Relaxed structures: Pm-3m ZrRh3(100) on Pnma SrHfO3(010)

2 cells of ZrRh3(100) on 1 of SrHfO3(010), with [01-1] along [001]; the film is strained by +4.2% and +3.9% in the plane and −4.0% along its normal. The learned potential PET-MAD placed the film on the substrate, for up to three pairs of terminations. DFT then relaxed up to 6 Å on each side of the interface, with the rest of the substrate held and the rest of the film rigid, and the same atoms of each slab alone.

The interface (10 Hf, 30 O, 18 Rh, 10 Sr and 6 Zr atoms), relaxed in r2SCAN+rVV10:
74
Lattice="5.7614 0 0 0 5.779 0 0 0 43.2" pbc="T T F"
O 3.241 2.734 6.672
O 5.402 5.622 6.671
Sr 2.999 0.218 6.811
Sr 5.648 3.11 6.815
O 1.177 1.712 8.434
O 1.706 4.602 8.434
Hf 0.015 0.022 8.667
Hf 2.866 2.91 8.667
O 4.068 1.192 8.955
O 4.577 4.08 8.955
O 0.386 0.096 10.75
Sr 5.743 2.741 10.767
O 2.497 2.986 10.75
Sr 2.902 5.629 10.766
O 4.139 1.263 12.49
O 4.503 4.152 12.49
Hf 0 0 12.782
Hf 2.881 2.889 12.782
O 1.258 1.627 13.073
O 1.622 4.516 13.073
Sr 2.851 0.141 14.818
O 3.273 2.81 14.818
Sr 0.03 3.031 14.818
O 5.369 5.7 14.818
O 1.258 1.627 16.563
O 1.622 4.516 16.563
Hf 0 0 16.855
Hf 2.881 2.889 16.855
O 4.139 1.263 17.146
O 4.503 4.152 17.146
O 0.393 0.079 18.891
Sr 5.731 2.748 18.891
O 2.488 2.969 18.891
Sr 2.91 5.638 18.891
O 4.147 1.269 20.616
O 4.496 4.159 20.617
Hf 5.757 0.004 20.926
Hf 2.886 2.893 20.926
O 1.272 1.613 21.216
O 1.609 4.502 21.216
Sr 2.84 0.173 22.927
Sr 0.042 3.063 22.927
O 3.321 2.786 22.969
O 5.322 5.677 22.969
O 1.225 1.616 24.601
O 1.657 4.506 24.6
Hf 0.039 0.012 24.991
Hf 2.843 2.901 24.991
O 3.825 0.874 25.238
O 4.819 3.764 25.238
Zr 3.04 0.334 27.106
Zr 5.608 3.223 27.104
Rh 0.103 0.249 27.561
Rh 2.783 3.139 27.561
Rh 4.327 1.709 29.11
Rh 4.322 4.598 29.111
Rh 1.452 1.699 29.206
Rh 1.435 4.589 29.207
Zr 2.889 0.27 31.075
Rh 5.751 0.276 31.09
Rh 2.899 3.166 31.09
Zr 5.76 3.159 31.076
Rh 1.444 1.712 32.931
Rh 4.324 1.712 32.932
Rh 1.444 4.601 32.932
Rh 4.324 4.602 32.931
Rh 0.004 0.265 34.849
Zr 2.886 0.269 34.822
Zr 0.006 3.158 34.822
Rh 2.885 3.154 34.849
Rh 1.443 1.708 36.558
Rh 4.33 1.71 36.556
Rh 1.449 4.599 36.556
Rh 4.324 4.597 36.558

The strained slab of Pm-3m ZrRh3(100) alone (18 Rh and 6 Zr atoms), relaxed in r2SCAN+rVV10:
24
Lattice="5.7614 0 0 0 5.779 0 0 0 22.4" pbc="T T F"
Rh 0.006 0.263 6.604
Rh 2.886 3.152 6.604
Zr 2.886 0.264 6.651
Zr 0.005 3.153 6.651
Rh 1.446 1.708 8.396
Rh 4.327 1.708 8.396
Rh 1.446 4.597 8.396
Rh 4.327 4.597 8.396
Rh 0.006 0.263 10.328
Zr 2.886 0.263 10.303
Zr 0.005 3.153 10.303
Rh 2.886 3.153 10.328
Rh 1.446 1.708 12.174
Rh 4.326 1.708 12.174
Rh 1.446 4.597 12.174
Rh 4.326 4.598 12.174
Rh 0.006 0.261 14.092
Zr 2.888 0.265 14.064
Zr 0.008 3.154 14.064
Rh 2.887 3.15 14.092
Rh 1.445 1.704 15.8
Rh 4.332 1.706 15.799
Rh 1.451 4.595 15.799
Rh 4.326 4.593 15.8

The interface (10 Hf, 30 O, 18 Rh, 10 Sr and 6 Zr atoms), relaxed in r2SCAN+rVV10:
74
Lattice="5.7614 0 0 0 5.779 0 0 0 43.2" pbc="T T F"
O 4.234 1.351 6.568
O 4.414 4.239 6.561
Hf 5.706 0.008 6.817
Hf 2.937 2.899 6.817
O 1.383 1.493 6.999
O 1.503 4.384 6.999
Sr 2.836 0.076 8.631
Sr 0.044 2.965 8.627
O 3.25 2.837 8.757
O 5.396 5.722 8.756
O 1.238 1.646 10.497
O 1.643 4.537 10.5
Hf 2.87 2.878 10.802
Hf 0.008 5.767 10.803
O 4.139 1.263 11.081
O 4.503 4.152 11.081
O 0.393 0.079 12.826
Sr 5.731 2.748 12.826
O 2.488 2.969 12.826
Sr 2.91 5.638 12.826
O 4.139 1.263 14.571
O 4.503 4.152 14.571
Hf 0 0 14.862
Hf 2.881 2.889 14.862
O 1.258 1.627 15.154
O 1.622 4.516 15.154
Sr 2.851 0.141 16.899
O 3.273 2.81 16.899
Sr 0.03 3.031 16.899
O 5.369 5.7 16.899
O 1.258 1.627 18.644
O 1.622 4.516 18.644
Hf 0 0 18.936
Hf 2.881 2.889 18.936
O 4.139 1.263 19.227
O 4.503 4.152 19.227
O 0.373 0.07 20.971
Sr 5.737 2.76 20.973
O 2.507 2.959 20.971
Sr 2.906 5.65 20.973
O 4.195 1.314 22.766
O 4.448 4.204 22.765
Hf 2.862 2.882 23.02
Hf 0.019 5.772 23.02
O 1.304 1.578 23.209
O 1.577 4.467 23.208
Sr 2.934 0.065 24.859
Sr 5.708 2.955 24.859
O 3.116 2.851 25.109
O 5.527 5.74 25.109
Zr 5.73 -0.001 27.234
Zr 2.913 2.89 27.234
Rh 0.046 2.883 27.597
Rh 2.837 5.773 27.596
Rh 1.444 1.442 29.248
Rh 4.32 1.442 29.198
Rh 1.44 4.332 29.248
Rh 4.324 4.332 29.198
Zr 2.889 2.888 31.121
Zr 5.756 5.778 31.121
Rh 5.759 2.887 31.164
Rh 2.886 5.777 31.164
Rh 1.441 1.442 32.996
Rh 4.322 1.442 32.996
Rh 1.441 4.332 32.996
Rh 4.322 4.332 32.996
Rh 0.002 2.885 34.914
Zr 2.884 2.889 34.886
Zr 0.003 5.778 34.886
Rh 2.882 5.774 34.914
Rh 1.447 1.44 36.621
Rh 4.322 1.438 36.622
Rh 1.441 4.328 36.622
Rh 4.327 4.33 36.621

The interface (10 Hf, 30 O, 18 Rh, 10 Sr and 6 Zr atoms), relaxed in r2SCAN+rVV10:
74
Lattice="5.7614 0 0 0 5.779 0 0 0 43.2" pbc="T T F"
O 3.241 2.734 6.78
O 5.402 5.622 6.779
Sr 2.999 0.218 6.92
Sr 5.648 3.11 6.923
O 1.177 1.712 8.542
O 1.706 4.602 8.542
Hf 0.015 0.022 8.775
Hf 2.866 2.91 8.775
O 4.068 1.192 9.063
O 4.577 4.08 9.063
O 0.386 0.096 10.858
Sr 5.743 2.741 10.875
O 2.497 2.986 10.859
Sr 2.902 5.629 10.874
O 4.139 1.263 12.598
O 4.503 4.152 12.598
Hf 0 0 12.89
Hf 2.881 2.889 12.89
O 1.258 1.627 13.181
O 1.622 4.516 13.181
Sr 2.851 0.141 14.926
O 3.273 2.81 14.926
Sr 0.03 3.031 14.926
O 5.369 5.7 14.926
O 1.258 1.627 16.672
O 1.622 4.516 16.672
Hf 0 0 16.963
Hf 2.881 2.889 16.963
O 4.139 1.263 17.254
O 4.503 4.152 17.254
O 0.393 0.079 18.999
Sr 5.731 2.748 18.999
O 2.488 2.969 18.999
Sr 2.91 5.638 18.999
O 4.104 1.231 20.783
O 4.537 4.121 20.784
Hf 2.863 2.883 21.031
Hf 0.017 5.773 21.031
O 1.202 1.685 21.29
O 1.677 4.574 21.292
Sr 2.897 0.08 23.113
O 3.177 2.847 23.072
Sr 5.742 2.968 23.112
O 5.463 5.74 23.072
O 1.398 1.494 24.828
O 1.478 4.383 24.826
Hf 0.005 0.015 25.093
O 4.272 1.406 25.106
Hf 2.873 2.904 25.093
O 4.365 4.297 25.104
Rh 1.433 1.461 27.143
Rh 1.44 4.35 27.143
Rh 4.313 1.451 27.199
Rh 4.322 4.341 27.198
Zr 0.034 0.01 29.044
Rh 2.873 0.01 28.97
Rh 0 2.899 28.97
Zr 2.839 2.9 29.044
Rh 1.437 1.454 30.898
Rh 4.317 1.455 30.881
Rh 1.437 4.344 30.898
Rh 4.317 4.344 30.881
Rh 2.879 0.009 32.78
Zr 5.755 0.011 32.758
Zr 2.874 2.901 32.758
Rh 5.76 2.898 32.78
Rh 1.438 1.455 34.681
Rh 4.316 1.454 34.679
Rh 1.436 4.343 34.679
Rh 4.319 4.344 34.681
Zr 5.759 0.012 36.42
Zr 2.878 2.901 36.42
Rh 2.879 0.007 36.491
Rh 5.76 2.897 36.491

The strained slab of Pm-3m ZrRh3(100) alone (18 Rh and 6 Zr atoms), relaxed in r2SCAN+rVV10:
24
Lattice="5.7614 0 0 0 5.779 0 0 0 22.4" pbc="T T F"
Rh 1.43 1.448 6.559
Rh 4.31 1.449 6.559
Rh 1.429 4.338 6.559
Rh 4.311 4.338 6.559
Zr 5.75 0.004 8.297
Zr 2.869 2.894 8.297
Rh 2.87 0.004 8.353
Rh 5.75 2.894 8.353
Rh 1.43 1.448 10.212
Rh 4.31 1.449 10.212
Rh 1.429 4.339 10.212
Rh 4.31 4.338 10.212
Rh 2.872 0.003 12.089
Zr 5.748 0.006 12.068
Zr 2.867 2.895 12.068
Rh 5.752 2.893 12.089
Rh 1.431 1.449 13.99
Rh 4.309 1.448 13.989
Rh 1.429 4.338 13.989
Rh 4.311 4.339 13.99
Zr 5.752 0.006 15.73
Zr 2.871 2.896 15.73
Rh 2.872 0.002 15.8
Rh 5.753 2.891 15.8
